Relaxed point defects in Sb16Se21S3 (P-1)

Each is one defect in a periodic cell, named by the atoms that it adds and removes. Nearby atoms may have rearranged, and its site needn't be the most stable one. Unless it was free, the lattice is the bulk crystal's, which may come from another functional.

One interstitial C atom (CS6Sb32Se42, charge +2), loosely relaxed in r2SCAN+rVV10:
81
Lattice="14.0461 -0.0598 -0.0015 -5.0119 13.1232 -0.0068 4.5357 6.5214 11.9805" pbc="T T T"
Sb -1.433 4.582 0.336
Sb 10.371 1.24 0.43
Sb 0.828 7.841 0.352
Sb 3.109 11.106 0.361
S 2.801 1.668 0.561
Se 5.203 4.841 0.632
Se 7.501 8.058 0.618
Se 9.744 11.347 0.586
Se -1.424 6.978 1.533
Se 0.856 10.273 1.52
Se 10.352 3.657 1.552
Se 3.091 13.519 1.569
Sb 14.335 0.978 1.704
Sb 2.472 4.253 1.717
Sb 7.021 10.814 1.705
Sb 4.715 7.56 1.763
Se 13.909 3.615 2.495
Se 2.117 6.96 2.511
Se 4.407 10.237 2.521
Se 6.691 13.453 2.547
S 10.361 8.777 3.105
Se -1.432 11.853 3.428
Se 5.698 2.102 3.457
Se 7.965 5.369 3.499
Sb 1.107 12.593 4.124
Sb 8.302 2.683 4.2
Sb 10.579 5.867 4.184
C 9.705 9.746 4.234
Se 9.26 11.577 4.176
Sb -0.924 9.117 4.353
Se 4.428 5.34 4.462
Se -2.769 15.164 4.482
Se 6.744 8.608 4.66
Se 11.002 3.368 5.294
Se 1.523 9.774 5.286
Se 3.772 13.087 5.306
S 13.269 6.55 5.42
Sb 11.571 12.647 5.646
Sb 6.63 6.184 5.711
Sb -0.568 16.086 5.662
Sb 8.907 9.261 6.176
Sb 14.197 3.43 6.267
Sb 2.333 6.795 6.313
Sb 4.586 10.109 6.33
Sb 6.766 13.414 6.343
S 0.213 13.076 6.418
Se 9.695 6.68 6.523
Se 11.987 9.779 6.579
Se 2.471 16.357 6.619
Se 9.073 14.178 7.444
Se 16.343 4.36 7.554
Se 4.519 7.724 7.553
Sb 2.823 13.687 7.643
Sb 12.545 7.05 7.736
Sb 0.76 10.413 7.741
Se 6.649 11.136 7.654
Sb 5.2 16.974 7.758
S 3.189 11.03 8.303
Se 5.488 14.36 8.441
Se 7.837 17.497 8.429
Se 15.103 7.692 8.484
Se 11.482 12.575 9.423
Se -0.303 15.889 9.429
Se 6.941 6.073 9.474
Se 9.212 9.287 9.543
Sb 8.892 11.961 10.239
Sb -0.701 18.543 10.23
Sb 6.558 8.722 10.276
Sb 11.128 15.269 10.264
Se 10.535 6.007 10.43
Se 15.04 12.517 10.409
Se 3.254 15.91 10.446
Se 12.755 9.227 10.457
Se 3.868 8.142 11.337
Se 6.122 11.453 11.353
Se 8.418 14.705 11.363
S 10.783 17.872 11.419
Sb 12.766 11.689 11.579
Sb 15.009 14.959 11.589
Sb 3.25 18.306 11.594
Sb 10.549 8.385 11.669

One interstitial C atom (CS6Sb32Se42, charge +4), loosely relaxed in r2SCAN+rVV10:
81
Lattice="14.0461 -0.0598 -0.0015 -5.0119 13.1232 -0.0068 4.5357 6.5214 11.9805" pbc="T T T"
Sb 3.056 11.033 0.25
Sb 10.427 1.354 0.25
Sb -1.401 4.639 0.307
Sb 0.799 7.831 0.319
S 2.73 1.708 0.614
Se 5.127 4.927 0.684
Se 7.457 8.079 0.652
Se 9.763 11.401 0.653
Se 10.385 3.678 1.481
Se 0.868 10.259 1.495
Se -1.438 7.015 1.554
Sb 7.238 10.694 1.622
Sb 14.55 1.11 1.713
Sb 4.724 7.358 1.73
Se 3.237 13.454 1.688
Sb 2.349 4.394 1.816
Se 13.846 3.676 2.523
Se 2.083 7.008 2.532
Se 4.424 10.602 2.585
Se 6.333 13.357 2.567
C 4.542 12.564 2.927
Se 5.737 2.042 3.398
Se 8.009 5.333 3.484
Se -1.482 11.907 3.508
S 10.316 8.572 3.62
Sb 8.375 2.713 4.146
Sb 1.12 12.452 4.174
Sb 10.695 5.976 4.325
Sb 12.833 9.13 4.302
Se 6.754 8.598 4.44
Se 9.039 11.877 4.434
Se -2.871 15.222 4.387
Se 4.421 5.373 4.454
Se 4.07 12.911 4.829
Se 11.068 3.24 5.322
Se 1.536 9.757 5.29
S 13.184 6.556 5.47
Sb -0.563 16.056 5.514
Sb 6.711 6.228 5.638
Sb 9.053 9.418 5.632
Sb 11.21 12.783 5.63
Sb 4.622 10.12 6.246
Sb 6.911 13.321 6.224
Sb 14.12 3.541 6.419
Sb 2.338 6.832 6.422
S 0.539 13.066 6.502
Se 2.499 16.216 6.566
Se 9.688 6.551 6.651
Se 12.019 9.848 6.666
Se 6.834 10.973 7.493
Se 9.08 14.237 7.541
Se 16.397 4.357 7.589
Se 4.556 7.77 7.571
Sb 12.43 7.109 7.748
Sb 0.745 10.444 7.662
Sb 5.176 16.858 7.706
Sb 2.645 13.728 8.022
S 3.252 11.184 8.181
Se 5.395 14.181 8.302
Se 15.065 7.718 8.524
Se 7.787 17.529 8.534
Se 6.971 6.124 9.538
Se 9.098 9.373 9.538
Se 11.44 12.555 9.497
Se -0.3 15.908 9.5
Sb 8.84 12.068 10.211
Sb 11.145 15.33 10.239
Sb -0.702 18.538 10.234
Sb 6.46 8.742 10.259
Se 15.005 12.565 10.418
Se 10.553 6.077 10.549
Se 3.231 15.924 10.45
Se 12.682 9.21 10.573
Se 3.772 8.155 11.44
Se 6.092 11.49 11.374
Se 8.382 14.816 11.437
S 10.876 17.828 11.391
Sb 10.376 8.482 11.637
Sb 12.765 11.694 11.652
Sb 15.057 14.95 11.685
Sb 3.26 18.285 11.671

One interstitial C atom (CS6Sb32Se42), loosely relaxed in r2SCAN+rVV10:
81
Lattice="14.0461 -0.0598 -0.0015 -5.0119 13.1232 -0.0068 4.5357 6.5214 11.9805" pbc="T T T"
Sb -1.42 4.633 0.328
Sb 0.851 7.904 0.345
Sb 10.386 1.263 0.386
Sb 3.113 11.167 0.354
S 2.826 1.709 0.548
Se 5.216 4.878 0.62
Se 7.436 8.147 0.558
Se 9.767 11.409 0.651
Se 10.379 3.683 1.521
Se -1.411 7.073 1.509
Se 0.893 10.326 1.538
Se 3.113 13.564 1.564
Sb 14.317 1.045 1.72
Sb 2.491 4.326 1.712
Sb 7.054 10.821 1.715
Sb 4.744 7.622 1.752
Se 13.912 3.715 2.505
Se 2.139 6.996 2.507
Se 4.42 10.279 2.512
Se 6.697 13.506 2.501
S 9.657 8.206 2.717
Se 5.677 1.979 3.49
Se 8.042 5.274 3.482
Se -1.565 11.873 3.505
C 10.34 8.903 4.007
Sb 8.216 2.609 4.194
Sb 12.573 9.176 4.222
Sb 1.132 12.361 4.272
Sb 10.772 5.621 4.357
Se -2.817 15.209 4.41
Se 4.466 5.314 4.467
Se 6.781 8.642 4.546
Se 9 11.875 4.521
Se 11.04 3.183 5.348
Se 3.825 13.024 5.322
Se 1.586 9.728 5.359
S 13.234 6.452 5.47
Sb 6.763 6.223 5.628
Sb -0.582 16.067 5.644
Sb 11.196 12.793 5.667
Sb 9.068 9.427 5.774
Sb 2.333 6.829 6.349
Sb 14.121 3.544 6.357
Sb 4.476 10.149 6.37
Sb 6.901 13.287 6.36
Se 9.735 6.601 6.53
S 0.383 12.981 6.549
Se 2.456 16.329 6.611
Se 12.035 9.811 6.693
Se 4.532 7.708 7.54
Se 9.128 14.242 7.522
Se 16.364 4.369 7.553
Se 6.735 11.041 7.647
Sb 12.481 7.08 7.725
Sb 0.724 10.43 7.708
Sb 2.846 13.615 7.661
Sb 5.197 16.877 7.801
S 3.237 11.03 8.382
Se 15.071 7.661 8.489
Se 5.541 14.31 8.474
Se 7.812 17.498 8.517
Se 11.49 12.637 9.444
Se -0.291 15.936 9.448
Se 6.956 6.092 9.484
Se 9.212 9.329 9.492
Sb 8.873 11.99 10.221
Sb 11.09 15.331 10.201
Sb 6.568 8.747 10.264
Sb -0.675 18.548 10.262
Se 10.535 6.065 10.431
Se 15.05 12.572 10.421
Se 3.319 15.968 10.436
Se 12.747 9.301 10.462
Se 3.875 8.211 11.344
Se 6.156 11.499 11.329
Se 8.427 14.751 11.346
S 10.812 17.914 11.429
Sb 10.509 8.469 11.646
Sb 12.763 11.736 11.593
Sb 15.098 14.984 11.619
Sb 3.279 18.35 11.614

One interstitial C atom (CS6Sb32Se42, charge -2), loosely relaxed in r2SCAN+rVV10:
81
Lattice="14.0461 -0.0598 -0.0015 -5.0119 13.1232 -0.0068 4.5357 6.5214 11.9805" pbc="T T T"
Sb 10.762 8.245 0.023
Sb -1.435 4.493 0.301
Sb 0.939 7.901 0.326
Sb 10.34 1.228 0.402
Sb 3.124 11.164 0.389
S 2.788 1.695 0.529
Se 7.354 8.113 0.534
Se 5.172 4.867 0.615
Se 9.695 11.49 0.553
Se 10.353 3.611 1.547
Se 0.905 10.317 1.548
Se -1.412 7.004 1.566
Sb 7.156 10.744 1.646
Se 3.078 13.551 1.605
Sb 14.272 0.973 1.695
Sb 2.425 4.3 1.716
Sb 4.747 7.625 1.735
Se 13.872 3.707 2.519
Se 2.082 6.962 2.529
S 9.793 8.783 2.459
Se 4.453 10.262 2.503
Se 6.682 13.443 2.491
Se 5.757 2.05 3.518
Se 8.001 5.374 3.502
Se -1.547 11.897 3.506
C 10.471 8.445 4.055
Sb 8.389 2.743 4.259
Sb 10.642 6.213 4.317
Sb 12.603 9.123 4.262
Sb 1.105 12.422 4.27
Se -2.824 15.237 4.41
Se 4.423 5.332 4.475
Se 6.814 8.613 4.48
Se 9.043 11.798 4.477
Se 3.849 13.042 5.339
Se 11.098 3.163 5.408
Se 1.587 9.776 5.351
S 13.192 6.549 5.49
Sb 6.689 6.249 5.643
Sb 11.185 12.79 5.626
Sb -0.575 16.059 5.636
Sb 9.196 9.314 5.673
Sb 14.061 3.568 6.341
Sb 4.553 10.17 6.346
Sb 6.825 13.362 6.342
Sb 2.305 6.865 6.351
S 0.381 13.023 6.553
Se 9.705 6.507 6.741
Se 12.044 9.846 6.719
Se 2.492 16.353 6.652
Se 16.347 4.397 7.518
Se 4.534 7.724 7.516
Se 9.101 14.274 7.486
Se 6.795 10.983 7.569
Sb 0.757 10.449 7.714
Sb 2.887 13.617 7.681
Sb 12.444 7.123 7.762
Sb 5.223 16.865 7.774
S 3.272 11.023 8.362
Se 15.084 7.695 8.512
Se 5.55 14.22 8.515
Se 7.839 17.541 8.524
Se 11.482 12.603 9.436
Se 6.946 6.069 9.478
Se 9.184 9.322 9.485
Se -0.323 15.924 9.484
Sb 11.159 15.369 10.129
Sb -0.721 18.496 10.128
Sb 6.551 8.741 10.24
Sb 8.877 12 10.212
Se 15.02 12.449 10.426
Se 10.516 6.067 10.455
Se 12.687 9.253 10.471
Se 3.333 15.948 10.473
Se 3.802 8.246 11.347
Se 6.1 11.489 11.33
Se 8.32 14.745 11.363
S 10.823 17.863 11.368
Sb 12.769 11.686 11.587
Sb 3.276 18.306 11.608
Sb 10.45 8.459 11.666

One interstitial C atom (CS6Sb32Se42, charge -1, atomic moments summing to 0.6 μB), loosely relaxed in r2SCAN+rVV10:
81
Lattice="14.0461 -0.0598 -0.0015 -5.0119 13.1232 -0.0068 4.5357 6.5214 11.9805" pbc="T T T"
Sb -1.451 4.589 0.324
Sb 10.359 1.243 0.389
Sb 0.859 7.883 0.356
Sb 3.115 11.146 0.379
S 2.825 1.686 0.53
Se 5.198 4.858 0.614
Se 7.439 8.104 0.583
Se 9.73 11.407 0.572
Se 10.361 3.634 1.544
Se -1.456 7.025 1.52
Se 0.887 10.302 1.547
Se 3.108 13.538 1.592
Sb 14.298 1.013 1.716
Sb 2.459 4.293 1.708
Sb 7.145 10.764 1.694
Sb 4.726 7.614 1.759
Se 13.889 3.677 2.502
Se 2.099 6.963 2.527
Se 4.445 10.255 2.508
Se 6.706 13.471 2.486
S 9.818 8.897 2.564
Se 5.757 2.04 3.49
Se 8.01 5.369 3.505
Se -1.553 11.875 3.512
C 10.404 8.485 4.111
Sb 8.392 2.73 4.245
Sb 1.08 12.42 4.243
Sb 10.655 6.187 4.329
Sb 12.642 9.087 4.318
Se -2.826 15.228 4.419
Se 4.432 5.322 4.469
Se 6.804 8.615 4.508
Se 9.035 11.805 4.521
Se 1.527 9.746 5.318
Se 3.853 13.02 5.315
Se 11.099 3.216 5.367
S 13.174 6.563 5.488
Sb 6.686 6.244 5.647
Sb 11.199 12.778 5.642
Sb -0.559 16.042 5.611
Sb 9.156 9.339 5.778
Sb 4.557 10.152 6.332
Sb 6.822 13.364 6.328
Sb 14.106 3.54 6.357
Sb 2.325 6.831 6.363
S 0.388 13.015 6.536
Se 2.494 16.345 6.637
Se 9.699 6.534 6.726
Se 12 9.841 6.727
Se 4.537 7.708 7.527
Se 9.102 14.271 7.505
Se 16.368 4.375 7.553
Se 6.724 11.019 7.606
Sb 2.883 13.616 7.646
Sb 0.752 10.43 7.698
Sb 5.219 16.863 7.748
Sb 12.446 7.098 7.786
S 3.236 11.003 8.332
Se 15.082 7.687 8.507
Se 5.553 14.245 8.498
Se 7.834 17.536 8.519
Se 11.487 12.602 9.446
Se -0.313 15.911 9.434
Se 6.948 6.076 9.473
Se 9.205 9.316 9.492
Sb 6.564 8.739 10.247
Sb 8.885 11.992 10.216
Sb 11.13 15.334 10.204
Sb -0.723 18.546 10.189
Se 15.029 12.492 10.389
Se 3.299 15.942 10.439
Se 10.523 6.048 10.46
Se 12.719 9.255 10.473
Se 3.862 8.186 11.336
Se 6.127 11.481 11.331
Se 8.39 14.725 11.355
S 10.842 17.86 11.4
Sb 12.764 11.685 11.592
Sb 15.113 14.909 11.646
Sb 3.255 18.328 11.605
Sb 10.468 8.455 11.665

One interstitial C atom (CS6Sb32Se42, charge +1, atomic moments summing to 0.5 μB), loosely relaxed in r2SCAN+rVV10:
81
Lattice="14.0461 -0.0598 -0.0015 -5.0119 13.1232 -0.0068 4.5357 6.5214 11.9805" pbc="T T T"
Sb -1.428 4.596 0.323
Sb 0.857 7.848 0.349
Sb 3.136 11.117 0.333
Sb 10.377 1.249 0.405
S 2.803 1.689 0.547
Se 5.21 4.849 0.628
Se 7.49 8.085 0.645
Se 9.74 11.371 0.61
Se 10.363 3.667 1.532
Se -1.421 6.999 1.523
Se 0.887 10.286 1.502
Se 3.109 13.528 1.554
Sb 14.331 0.993 1.694
Sb 2.464 4.269 1.696
Sb 7.037 10.825 1.719
Sb 4.72 7.579 1.751
Se 13.905 3.644 2.484
Se 2.117 6.966 2.516
Se 4.403 10.248 2.509
Se 6.693 13.481 2.524
S 10.457 8.875 3.259
Se 5.725 1.998 3.475
Se 7.939 5.307 3.477
Se -1.355 11.898 3.468
Sb 8.307 2.674 4.196
Sb 10.607 5.881 4.198
Sb 1.2 12.472 4.185
Sb 12.992 9.09 4.251
C 9.592 9.814 4.325
Se 9.236 11.685 4.261
Se 4.392 5.244 4.436
Se -2.803 15.171 4.391
Se 6.627 8.496 4.575
Se 11.02 3.381 5.274
Se 1.595 9.722 5.334
Se 3.92 13.057 5.35
S 13.17 6.545 5.379
Sb 11.376 12.699 5.597
Sb -0.59 16.008 5.63
Sb 6.581 6.108 5.672
Sb 8.707 9.171 6.147
Sb 14.209 3.451 6.302
Sb 2.314 6.781 6.341
Sb 6.788 13.422 6.346
Sb 4.468 10.14 6.352
Se 9.645 6.663 6.501
S 0.438 12.996 6.508
Se 12.013 9.793 6.557
Se 2.469 16.311 6.614
Se 9.172 14.191 7.439
Se 16.375 4.326 7.569
Se 4.489 7.689 7.554
Se 6.683 11.14 7.61
Sb 2.8 13.634 7.632
Sb 12.488 7.096 7.691
Sb 0.724 10.418 7.708
Sb 5.238 16.95 7.751
S 3.191 11.002 8.365
Se 7.842 17.523 8.432
Se 15.039 7.652 8.471
Se 5.59 14.396 8.456
Se 11.495 12.591 9.439
Se 6.949 6.077 9.483
Se 9.229 9.302 9.536
Se -0.29 15.895 9.457
Sb 8.894 11.965 10.23
Sb -0.681 18.553 10.237
Sb 6.564 8.728 10.258
Sb 11.146 15.27 10.268
Se 10.527 6.027 10.42
Se 15.043 12.547 10.418
Se 3.258 15.918 10.44
Se 12.748 9.258 10.461
Se 3.874 8.162 11.322
Se 6.13 11.475 11.322
Se 8.407 14.72 11.354
S 10.788 17.887 11.442
Sb 12.765 11.708 11.599
Sb 15.041 14.966 11.627
Sb 3.28 18.297 11.614
Sb 10.546 8.403 11.675

One interstitial C atom (CS6Sb32Se42, charge +3, atomic moments summing to 0.5 μB), relaxed in r2SCAN+rVV10:
81
Lattice="14.0461 -0.0598 -0.0015 -5.0119 13.1232 -0.0068 4.5357 6.5214 11.9805" pbc="T T T"
Sb 10.425 1.346 0.271
Sb -1.404 4.638 0.28
Sb 0.796 7.826 0.299
Sb 3.057 11.039 0.272
S 2.721 1.714 0.617
Se 5.115 4.933 0.688
Se 7.442 8.091 0.665
Se 9.753 11.406 0.664
Se 10.393 3.681 1.481
Se -1.452 7.015 1.528
Se 0.863 10.242 1.491
Sb 7.228 10.703 1.637
Sb 14.524 1.117 1.713
Sb 4.717 7.386 1.72
Se 3.234 13.456 1.712
Sb 2.369 4.39 1.801
Se 13.848 3.688 2.504
Se 2.077 7.005 2.517
Se 4.41 10.596 2.612
Se 6.327 13.373 2.603
C 4.528 12.572 2.956
Se 5.72 2.047 3.392
Se 8.017 5.363 3.452
Se -1.525 11.874 3.466
S 10.309 8.565 3.618
Sb 8.345 2.742 4.169
Sb 1.073 12.452 4.182
Sb 10.68 5.984 4.331
Sb 12.819 9.126 4.296
Se 6.758 8.609 4.426
Se 9.015 11.867 4.435
Se -2.868 15.213 4.378
Se 4.425 5.361 4.457
Se 4 12.941 4.91
Se 11.066 3.234 5.33
Se 1.536 9.757 5.284
S 13.186 6.552 5.479
Sb -0.55 16.041 5.524
Sb 6.727 6.214 5.628
Sb 9.026 9.428 5.621
Sb 11.223 12.762 5.604
Sb 4.593 10.11 6.291
Sb 6.9 13.348 6.289
Sb 14.123 3.542 6.413
Sb 2.33 6.827 6.419
S 0.422 13.045 6.467
Se 2.462 16.316 6.558
Se 9.69 6.546 6.662
Se 12.028 9.845 6.665
Se 6.832 10.967 7.511
Se 9.129 14.24 7.527
Se 16.389 4.359 7.592
Se 4.568 7.719 7.554
Sb 0.749 10.485 7.646
Sb 2.885 13.617 7.749
Sb 5.185 16.872 7.714
Sb 12.444 7.121 7.754
S 3.278 11.059 8.269
Se 5.528 14.221 8.425
Se 15.062 7.735 8.515
Se 7.787 17.534 8.534
Se 11.45 12.56 9.509
Se -0.308 15.916 9.481
Se 6.964 6.114 9.551
Se 9.103 9.375 9.554
Sb 8.849 12.074 10.212
Sb 11.153 15.33 10.241
Sb -0.705 18.531 10.243
Sb 6.454 8.739 10.259
Se 15.005 12.562 10.359
Se 3.227 15.935 10.403
Se 10.555 6.085 10.584
Se 12.686 9.212 10.592
Se 3.767 8.163 11.432
Se 6.092 11.485 11.361
Se 8.37 14.824 11.426
S 10.861 17.837 11.404
Sb 15.089 14.924 11.632
Sb 10.372 8.501 11.665
Sb 12.825 11.702 11.658
Sb 3.261 18.256 11.683
